Relaxed structures from a DFT study of H2O adsorbed on GaN(0001), with OH on three in four of the top Ga atoms and H2O on the rest

They can include metastable forms and reference structures, such as a clean host or a free molecule. Learned potentials proposed many of the starting structures, and made any amorphous part.

A slab (Ga48H26N48O13), relaxed in r2SCAN+rVV10 with the first 57 atoms held:
135
Lattice="11.0056 0 0 -5.5028 9.5311 0 0 0 29" pbc="T T F"
H 1.828 0.011 5
H -0.904 1.588 5.001
H 1.827 3.166 5.001
H 7.331 3.188 5
H 4.599 4.765 5.001
H 7.33 6.343 5
H 1.828 6.365 5.001
H -0.904 7.942 5.001
H 1.827 9.52 5.001
N 7.339 0.003 6.021
N 4.586 1.588 5.954
N 10.085 1.588 6.021
N 1.836 3.18 6.021
N 7.339 3.174 6.02
N -0.917 4.766 5.954
N 4.582 4.765 6.021
N -3.667 6.357 6.02
N 1.836 6.351 6.021
N -0.921 7.942 6.021
N 4.586 7.942 5.954
N -3.667 9.528 6.02
Ga 3.708 0.068 6.604
Ga 0.917 1.588 6.64
Ga 6.341 1.589 6.604
Ga 3.708 3.109 6.604
Ga -1.795 3.245 6.604
Ga 0.839 4.766 6.604
Ga 6.42 4.765 6.64
Ga -1.795 6.286 6.604
Ga 3.708 6.422 6.604
Ga 0.917 7.942 6.64
Ga 6.342 7.943 6.604
Ga 3.708 9.463 6.603
N 3.668 0 8.56
N 9.171 0 8.56
N 0.917 1.589 8.56
N 6.42 1.589 8.56
N -1.834 3.177 8.56
N 3.668 3.177 8.56
N 0.917 4.766 8.56
N 6.42 4.766 8.56
N -1.834 6.354 8.56
N 3.668 6.354 8.56
N -4.586 7.943 8.56
N 0.917 7.943 8.56
Ga 1.834 0 9.198
Ga 7.337 0 9.198
Ga -0.917 1.589 9.198
Ga 4.586 1.589 9.198
Ga 1.834 3.177 9.198
Ga 7.337 3.177 9.198
Ga -0.917 4.766 9.198
Ga 4.586 4.766 9.198
Ga -3.668 6.354 9.198
Ga 1.834 6.354 9.198
Ga -0.917 7.943 9.198
Ga 4.586 7.943 9.198
N 1.839 0.001 11.141
N -0.911 1.599 11.134
N 1.83 3.17 11.141
N 7.335 3.163 11.141
N -0.912 4.77 11.139
N 4.585 4.774 11.137
N 7.336 6.34 11.13
N 1.828 6.355 11.144
N -0.919 7.946 11.147
N 4.589 7.955 11.135
N 1.827 9.522 11.146
N 4.589 1.591 11.157
Ga 3.669 0.001 11.802
Ga 9.17 0.019 11.774
Ga 0.915 1.582 11.801
Ga 6.425 1.577 11.813
Ga -1.832 3.186 11.789
Ga 3.663 3.186 11.776
Ga 0.917 4.759 11.798
Ga 6.424 4.751 11.778
Ga -1.837 6.351 11.788
Ga 3.666 6.372 11.766
Ga -4.576 7.934 11.769
Ga 0.909 7.937 11.812
N 9.175 0.032 13.706
N 0.919 1.571 13.738
N -1.837 3.197 13.718
N 3.666 3.21 13.724
N 0.924 4.75 13.745
N 6.417 4.735 13.711
N -1.853 6.35 13.721
N 3.676 6.396 13.714
N -4.571 7.922 13.702
N 3.671 0.014 13.765
N 6.427 1.556 13.786
N 0.901 7.921 13.761
Ga 4.581 1.618 14.333
Ga 4.592 4.795 14.28
Ga 4.606 7.989 14.277
Ga -0.915 1.623 14.388
Ga 1.828 3.158 14.39
Ga 7.355 3.166 14.394
Ga -0.923 4.772 14.383
Ga 1.84 6.333 14.373
Ga 7.33 6.332 14.364
Ga -0.943 7.927 14.392
Ga -3.672 9.52 14.379
Ga 1.858 9.492 14.405
O -0.822 1.791 16.204
O 4.465 1.943 16.195
O 2.078 2.996 16.207
O 7.538 3.16 16.216
O -0.88 5.078 16.193
O 4.687 5.121 16.188
O 6.994 6.215 16.191
O 2.178 6.337 16.196
O -1.191 7.879 16.219
O 4.821 8.285 16.184
O 2.126 9.227 16.224
O -3.893 9.333 16.211
H 5.573 5.64 16.349
H 5.773 8.726 16.336
H 3.546 2.31 16.405
H 2.026 8.27 16.403
H 9.31 2.059 16.532
H 3.883 5.632 16.459
H -1.148 6.948 16.507
H -3.227 8.713 16.549
H 4.127 8.911 16.482
H 1.351 2.487 16.596
H 7.573 5.534 16.567
H 6.711 2.968 16.672
H -0.892 4.254 16.695
H 1.498 5.834 16.665
H 4.841 1.203 16.91
H 6.334 0.168 17.294
H -0.525 8.967 17.267
O 5.416 0.244 17.654

A slab (Ga48H26N48O13), relaxed in r2SCAN+rVV10 with the first 57 atoms held:
135
Lattice="11.0056 0 0 -5.5028 9.5311 0 0 0 29" pbc="T T F"
H 1.828 0.011 5
H -0.904 1.588 5.001
H 1.827 3.166 5.001
H 7.331 3.188 5
H 4.599 4.765 5.001
H 7.33 6.343 5
H 1.828 6.365 5.001
H -0.904 7.942 5.001
H 1.827 9.52 5.001
N 7.339 0.003 6.021
N 4.586 1.588 5.954
N 10.085 1.588 6.021
N 1.836 3.18 6.021
N 7.339 3.174 6.02
N -0.917 4.766 5.954
N 4.582 4.765 6.021
N -3.667 6.357 6.02
N 1.836 6.351 6.021
N -0.921 7.942 6.021
N 4.586 7.942 5.954
N -3.667 9.528 6.02
Ga 3.708 0.068 6.604
Ga 0.917 1.588 6.64
Ga 6.341 1.589 6.604
Ga 3.708 3.109 6.604
Ga -1.795 3.245 6.604
Ga 0.839 4.766 6.604
Ga 6.42 4.765 6.64
Ga -1.795 6.286 6.604
Ga 3.708 6.422 6.604
Ga 0.917 7.942 6.64
Ga 6.342 7.943 6.604
Ga 3.708 9.463 6.603
N 3.668 0 8.56
N 9.171 0 8.56
N 0.917 1.589 8.56
N 6.42 1.589 8.56
N -1.834 3.177 8.56
N 3.668 3.177 8.56
N 0.917 4.766 8.56
N 6.42 4.766 8.56
N -1.834 6.354 8.56
N 3.668 6.354 8.56
N -4.586 7.943 8.56
N 0.917 7.943 8.56
Ga 1.834 0 9.198
Ga 7.337 0 9.198
Ga -0.917 1.589 9.198
Ga 4.586 1.589 9.198
Ga 1.834 3.177 9.198
Ga 7.337 3.177 9.198
Ga -0.917 4.766 9.198
Ga 4.586 4.766 9.198
Ga -3.668 6.354 9.198
Ga 1.834 6.354 9.198
Ga -0.917 7.943 9.198
Ga 4.586 7.943 9.198
N 4.587 1.595 11.143
N 10.085 1.588 11.149
N 1.836 3.166 11.142
N 7.332 3.178 11.14
N -0.918 4.765 11.138
N 4.586 4.776 11.139
N 7.341 6.343 11.132
N 1.828 6.351 11.139
N -0.91 7.947 11.135
N 4.585 7.959 11.148
N -3.667 9.525 11.132
N 1.839 9.528 11.156
Ga 3.669 0.001 11.781
Ga 9.173 0.008 11.825
Ga 0.915 1.572 11.782
Ga 6.419 1.59 11.796
Ga 3.674 3.185 11.778
Ga 9.166 3.183 11.794
Ga 0.912 4.756 11.778
Ga 6.421 4.766 11.793
Ga -1.83 6.359 11.783
Ga 3.664 6.371 11.774
Ga -4.576 7.93 11.78
Ga 0.915 7.937 11.798
N 3.674 0.006 13.713
N 0.921 1.559 13.72
N 6.411 1.583 13.741
N 3.676 3.203 13.741
N 9.157 3.193 13.733
N 0.916 4.734 13.725
N 6.406 4.76 13.732
N -1.823 6.365 13.715
N 3.66 6.387 13.711
N -4.562 7.913 13.705
N 0.917 7.921 13.743
N 9.176 0.018 13.818
Ga 1.834 3.15 14.295
Ga 4.585 4.801 14.312
Ga -0.904 1.636 14.388
Ga 4.578 1.589 14.361
Ga 7.326 3.17 14.397
Ga -0.921 4.782 14.37
Ga -3.648 6.334 14.398
Ga 1.83 6.331 14.359
Ga -0.928 7.947 14.37
Ga 4.626 7.939 14.362
Ga -3.656 9.501 14.37
Ga 1.809 9.52 14.383
O 4.307 1.752 16.19
O -0.661 1.894 16.225
O 2.008 2.855 16.209
O 7.367 3.293 16.218
O -0.738 4.814 16.201
O 4.367 5.103 16.23
O 2.024 6.058 16.179
O -3.499 6.158 16.211
O 4.879 7.772 16.211
O -0.919 8.21 16.203
O -3.802 9.377 16.195
O 1.595 9.518 16.225
H 3.369 5.377 16.349
H 2.902 2.348 16.356
H 4.813 5.968 16.435
H 5.791 8.1 16.381
H 1.259 2.283 16.494
H -0.966 2.793 16.454
H 7.274 5.242 16.454
H 1.236 5.62 16.54
H -3.027 8.911 16.541
H 0.858 8.928 16.475
H 4.404 0.892 16.623
H 6.705 2.73 16.637
H -1.579 5.114 16.581
H -1.08 7.388 16.683
H 8.214 0.021 17.06
H 9.65 0.853 17.115
H 4.145 8.775 17.109
O 9.17 0.047 17.534

A slab (Ga48H26N48O13), relaxed in r2SCAN+rVV10 with the first 57 atoms held:
135
Lattice="11.0056 0 0 -5.5028 9.5311 0 0 0 29" pbc="T T F"
H 1.828 0.011 5
H -0.904 1.588 5.001
H 1.827 3.166 5.001
H 7.331 3.188 5
H 4.599 4.765 5.001
H 7.33 6.343 5
H 1.828 6.365 5.001
H -0.904 7.942 5.001
H 1.827 9.52 5.001
N 7.339 0.003 6.021
N 4.586 1.588 5.954
N 10.085 1.588 6.021
N 1.836 3.18 6.021
N 7.339 3.174 6.02
N -0.917 4.766 5.954
N 4.582 4.765 6.021
N -3.667 6.357 6.02
N 1.836 6.351 6.021
N -0.921 7.942 6.021
N 4.586 7.942 5.954
N -3.667 9.528 6.02
Ga 3.708 0.068 6.604
Ga 0.917 1.588 6.64
Ga 6.341 1.589 6.604
Ga 3.708 3.109 6.604
Ga -1.795 3.245 6.604
Ga 0.839 4.766 6.604
Ga 6.42 4.765 6.64
Ga -1.795 6.286 6.604
Ga 3.708 6.422 6.604
Ga 0.917 7.942 6.64
Ga 6.342 7.943 6.604
Ga 3.708 9.463 6.603
N 3.668 0 8.56
N 9.171 0 8.56
N 0.917 1.589 8.56
N 6.42 1.589 8.56
N -1.834 3.177 8.56
N 3.668 3.177 8.56
N 0.917 4.766 8.56
N 6.42 4.766 8.56
N -1.834 6.354 8.56
N 3.668 6.354 8.56
N -4.586 7.943 8.56
N 0.917 7.943 8.56
Ga 1.834 0 9.198
Ga 7.337 0 9.198
Ga -0.917 1.589 9.198
Ga 4.586 1.589 9.198
Ga 1.834 3.177 9.198
Ga 7.337 3.177 9.198
Ga -0.917 4.766 9.198
Ga 4.586 4.766 9.198
Ga -3.668 6.354 9.198
Ga 1.834 6.354 9.198
Ga -0.917 7.943 9.198
Ga 4.586 7.943 9.198
N 1.83 0.005 11.146
N -0.907 1.603 11.14
N 4.586 1.584 11.149
N 7.335 3.169 11.138
N -0.914 4.776 11.143
N 4.589 4.768 11.137
N -3.665 6.347 11.137
N 1.826 6.349 11.137
N -0.918 7.947 11.145
N 4.587 7.952 11.133
N 1.828 9.523 11.136
N 1.833 3.167 11.151
Ga 9.168 0.019 11.762
Ga 0.915 1.584 11.82
Ga 6.422 1.578 11.798
Ga -1.834 3.192 11.788
Ga 3.674 3.176 11.779
Ga 0.916 4.759 11.799
Ga 6.428 4.757 11.78
Ga -1.832 6.359 11.803
Ga 3.662 6.364 11.756
Ga -4.581 7.937 11.773
Ga 0.914 7.935 11.8
Ga -1.84 9.529 11.805
N 9.175 0.031 13.69
N 6.427 1.56 13.748
N -1.843 3.207 13.719
N 3.689 3.191 13.731
N 0.924 4.747 13.75
N 6.423 4.747 13.718
N -1.843 6.364 13.749
N 3.67 6.378 13.696
N 0.918 7.917 13.737
N 6.416 7.926 13.71
N 3.649 -0.001 13.753
N 0.916 1.584 13.79
Ga 4.597 4.79 14.276
Ga 4.583 7.972 14.255
Ga 4.593 1.577 14.366
Ga 10.065 1.623 14.377
Ga 1.855 3.175 14.363
Ga 7.34 3.16 14.383
Ga -0.924 4.775 14.4
Ga 1.843 6.34 14.382
Ga 7.329 6.341 14.37
Ga -0.919 7.945 14.405
Ga -3.683 9.506 14.41
Ga 1.85 9.501 14.373
O 4.496 1.738 16.202
O 9.917 1.757 16.203
O 2.239 3.103 16.225
O 7.47 3.162 16.211
O -0.819 5.03 16.213
O 4.591 5.088 16.194
O 2.206 6.166 16.185
O 7.014 6.358 16.198
O -0.841 8.144 16.221
O 4.469 8.177 16.184
O -3.99 9.302 16.233
O 2.157 9.284 16.183
H 3.126 2.635 16.344
H 9.013 2.057 16.424
H 3.712 5.558 16.399
H 5.384 5.652 16.416
H 3.57 8.661 16.361
H 5.241 8.735 16.45
H -3.627 8.445 16.514
H 4.466 0.862 16.617
H 6.687 2.764 16.615
H 1.5 5.677 16.629
H 7.566 5.687 16.624
H 1.444 8.766 16.582
H -1.076 4.241 16.703
H -0.877 7.281 16.655
H 1.593 2.616 16.962
H 0.015 1.842 17.353
H 1.255 0.986 17.547
O 0.893 1.852 17.834

A slab (Ga48H26N48O13), relaxed in r2SCAN+rVV10 with the first 57 atoms held:
135
Lattice="11.0056 0 0 -5.5028 9.5311 0 0 0 29" pbc="T T F"
H 1.828 0.011 5
H -0.904 1.588 5.001
H 1.827 3.166 5.001
H 7.331 3.188 5
H 4.599 4.765 5.001
H 7.33 6.343 5
H 1.828 6.365 5.001
H -0.904 7.942 5.001
H 1.827 9.52 5.001
N 7.339 0.003 6.021
N 4.586 1.588 5.954
N 10.085 1.588 6.021
N 1.836 3.18 6.021
N 7.339 3.174 6.02
N -0.917 4.766 5.954
N 4.582 4.765 6.021
N -3.667 6.357 6.02
N 1.836 6.351 6.021
N -0.921 7.942 6.021
N 4.586 7.942 5.954
N -3.667 9.528 6.02
Ga 3.708 0.068 6.604
Ga 0.917 1.588 6.64
Ga 6.341 1.589 6.604
Ga 3.708 3.109 6.604
Ga -1.795 3.245 6.604
Ga 0.839 4.766 6.604
Ga 6.42 4.765 6.64
Ga -1.795 6.286 6.604
Ga 3.708 6.422 6.604
Ga 0.917 7.942 6.64
Ga 6.342 7.943 6.604
Ga 3.708 9.463 6.603
N 3.668 0 8.56
N 9.171 0 8.56
N 0.917 1.589 8.56
N 6.42 1.589 8.56
N -1.834 3.177 8.56
N 3.668 3.177 8.56
N 0.917 4.766 8.56
N 6.42 4.766 8.56
N -1.834 6.354 8.56
N 3.668 6.354 8.56
N -4.586 7.943 8.56
N 0.917 7.943 8.56
Ga 1.834 0 9.198
Ga 7.337 0 9.198
Ga -0.917 1.589 9.198
Ga 4.586 1.589 9.198
Ga 1.834 3.177 9.198
Ga 7.337 3.177 9.198
Ga -0.917 4.766 9.198
Ga 4.586 4.766 9.198
Ga -3.668 6.354 9.198
Ga 1.834 6.354 9.198
Ga -0.917 7.943 9.198
Ga 4.586 7.943 9.198
N 1.836 -0.001 11.14
N -0.906 1.603 11.134
N 7.336 3.17 11.136
N -0.918 4.777 11.136
N 1.832 6.35 11.134
N 7.334 6.343 11.136
N -0.913 7.95 11.141
N 4.584 7.95 11.134
N 1.83 9.525 11.134
N 4.581 1.594 11.159
N 1.837 3.173 11.155
N 4.585 4.756 11.155
Ga 3.668 0 11.803
Ga 9.17 0.021 11.762
Ga 0.92 1.582 11.803
Ga 6.423 1.581 11.795
Ga -1.833 3.191 11.784
Ga 3.663 3.171 11.823
Ga 0.909 4.765 11.793
Ga 6.428 4.752 11.791
Ga -1.835 6.364 11.787
Ga 3.666 6.361 11.763
Ga 0.921 7.934 11.794
Ga 6.422 7.936 11.767
N 9.179 0.035 13.693
N 0.926 1.571 13.747
N 6.43 1.561 13.736
N -1.833 3.204 13.71
N 6.429 4.736 13.737
N 0.901 4.766 13.73
N -1.85 6.38 13.722
N 3.679 6.375 13.705
N 0.931 7.915 13.73
N 6.413 7.924 13.705
N 3.659 -0.001 13.753
N 3.663 3.179 13.83
Ga 4.605 4.79 14.304
Ga 4.585 7.976 14.263
Ga -0.919 1.622 14.363
Ga 4.609 1.564 14.398
Ga 7.359 3.145 14.399
Ga 1.794 3.183 14.398
Ga -0.943 4.791 14.385
Ga 1.845 6.331 14.38
Ga 7.334 6.343 14.361
Ga -0.909 7.938 14.383
Ga -3.682 9.504 14.376
Ga 1.853 9.505 14.36
O 4.807 1.409 16.246
O -0.843 1.804 16.191
O 7.524 3.05 16.214
O 1.5 3.2 16.241
O -1.089 5.144 16.181
O 4.623 5.098 16.221
O 2.227 6.093 16.181
O 7.06 6.415 16.195
O -0.742 8.119 16.203
O 4.457 8.206 16.19
O 2.166 9.239 16.173
O -3.926 9.282 16.218
H 3.516 8.655 16.338
H 4.961 0.462 16.44
H 0.606 2.793 16.37
H 3.746 5.59 16.406
H -3.72 8.351 16.439
H 9.277 2.08 16.493
H 5.426 5.638 16.455
H 5.167 8.824 16.474
H 6.795 2.538 16.593
H 1.635 5.427 16.561
H -3.274 5.855 16.615
H -0.797 7.254 16.633
H 1.473 8.679 16.554
H -1.12 4.346 16.72
H 3.642 1.551 17.139
H 2.221 2.345 17.113
H 2.253 0.746 17.189
O 2.717 1.554 17.617

A slab (Ga48H24N48O12), relaxed in r2SCAN+rVV10 with the first 57 atoms held:
132
Lattice="11.0056 0 0 -5.5028 9.5311 0 0 0 29" pbc="T T F"
H 1.828 0.011 5
H -0.904 1.588 5.001
H 1.827 3.166 5.001
H 7.331 3.188 5
H 4.599 4.765 5.001
H 7.33 6.343 5
H 1.828 6.365 5.001
H -0.904 7.942 5.001
H 1.827 9.52 5.001
N 7.339 0.003 6.021
N 4.586 1.588 5.954
N 10.085 1.588 6.021
N 1.836 3.18 6.021
N 7.339 3.174 6.02
N -0.917 4.766 5.954
N 4.582 4.765 6.021
N -3.667 6.357 6.02
N 1.836 6.351 6.021
N -0.921 7.942 6.021
N 4.586 7.942 5.954
N -3.667 9.528 6.02
Ga 3.708 0.068 6.604
Ga 0.917 1.588 6.64
Ga 6.341 1.589 6.604
Ga 3.708 3.109 6.604
Ga -1.795 3.245 6.604
Ga 0.839 4.766 6.604
Ga 6.42 4.765 6.64
Ga -1.795 6.286 6.604
Ga 3.708 6.422 6.604
Ga 0.917 7.942 6.64
Ga 6.342 7.943 6.604
Ga 3.708 9.463 6.603
N 3.668 0 8.56
N 9.171 0 8.56
N 0.917 1.589 8.56
N 6.42 1.589 8.56
N -1.834 3.177 8.56
N 3.668 3.177 8.56
N 0.917 4.766 8.56
N 6.42 4.766 8.56
N -1.834 6.354 8.56
N 3.668 6.354 8.56
N -4.586 7.943 8.56
N 0.917 7.943 8.56
Ga 1.834 0 9.198
Ga 7.337 0 9.198
Ga -0.917 1.589 9.198
Ga 4.586 1.589 9.198
Ga 1.834 3.177 9.198
Ga 7.337 3.177 9.198
Ga -0.917 4.766 9.198
Ga 4.586 4.766 9.198
Ga -3.668 6.354 9.198
Ga 1.834 6.354 9.198
Ga -0.917 7.943 9.198
Ga 4.586 7.943 9.198
N -0.912 1.604 11.132
N 1.836 3.171 11.142
N 7.335 3.165 11.142
N -0.913 4.775 11.143
N 4.588 4.771 11.142
N 7.342 6.342 11.135
N 1.828 6.351 11.143
N -0.912 7.943 11.145
N 4.584 7.955 11.135
N -3.673 9.528 11.132
N 1.826 9.525 11.147
N 4.587 1.59 11.155
Ga 9.171 0.024 11.771
Ga 0.916 1.582 11.794
Ga 6.423 1.58 11.809
Ga -1.831 3.192 11.792
Ga 3.666 3.183 11.783
Ga 0.917 4.756 11.803
Ga 6.429 4.755 11.783
Ga -1.832 6.357 11.804
Ga 3.664 6.369 11.764
Ga 0.917 7.934 11.813
Ga 6.424 7.932 11.768
Ga -1.844 9.525 11.781
N 3.646 -0.001 13.722
N 9.177 0.042 13.703
N 0.92 1.571 13.723
N -1.838 3.209 13.72
N 3.679 3.198 13.749
N 0.929 4.74 13.748
N 6.427 4.74 13.719
N 3.676 6.385 13.709
N 6.42 7.917 13.701
N 6.415 1.563 13.786
N -1.842 6.368 13.752
N 0.92 7.917 13.764
Ga 4.567 1.579 14.302
Ga 4.603 4.795 14.28
Ga 4.593 7.982 14.265
Ga -0.908 1.633 14.381
Ga 1.831 3.149 14.389
Ga 7.356 3.165 14.402
Ga -0.916 4.778 14.407
Ga 1.848 6.325 14.392
Ga 7.329 6.34 14.376
Ga -0.927 7.951 14.389
Ga -3.693 9.513 14.379
Ga 1.861 9.5 14.397
O 4.265 1.542 16.222
O -0.757 1.852 16.187
O 2.105 2.837 16.201
O 7.543 3.211 16.221
O -0.818 5.11 16.206
O 4.628 5.066 16.201
O 2.219 6.132 16.191
O 7.014 6.3 16.202
O 4.614 8.248 16.188
O -0.954 8.289 16.201
O -3.977 9.361 16.2
O 2.212 9.367 16.202
H 3.332 2.025 16.361
H 3.76 5.533 16.425
H 5.442 5.624 16.407
H 3.767 8.749 16.408
H 5.441 8.796 16.39
H 4.21 0.599 16.507
H 9.375 2.086 16.538
H -3.509 8.581 16.533
H 1.33 2.376 16.564
H 7.563 5.601 16.591
H 1.5 5.654 16.628
H 6.854 2.731 16.691
H -0.86 4.285 16.705
H -0.944 7.469 16.712
H 1.539 8.842 16.653
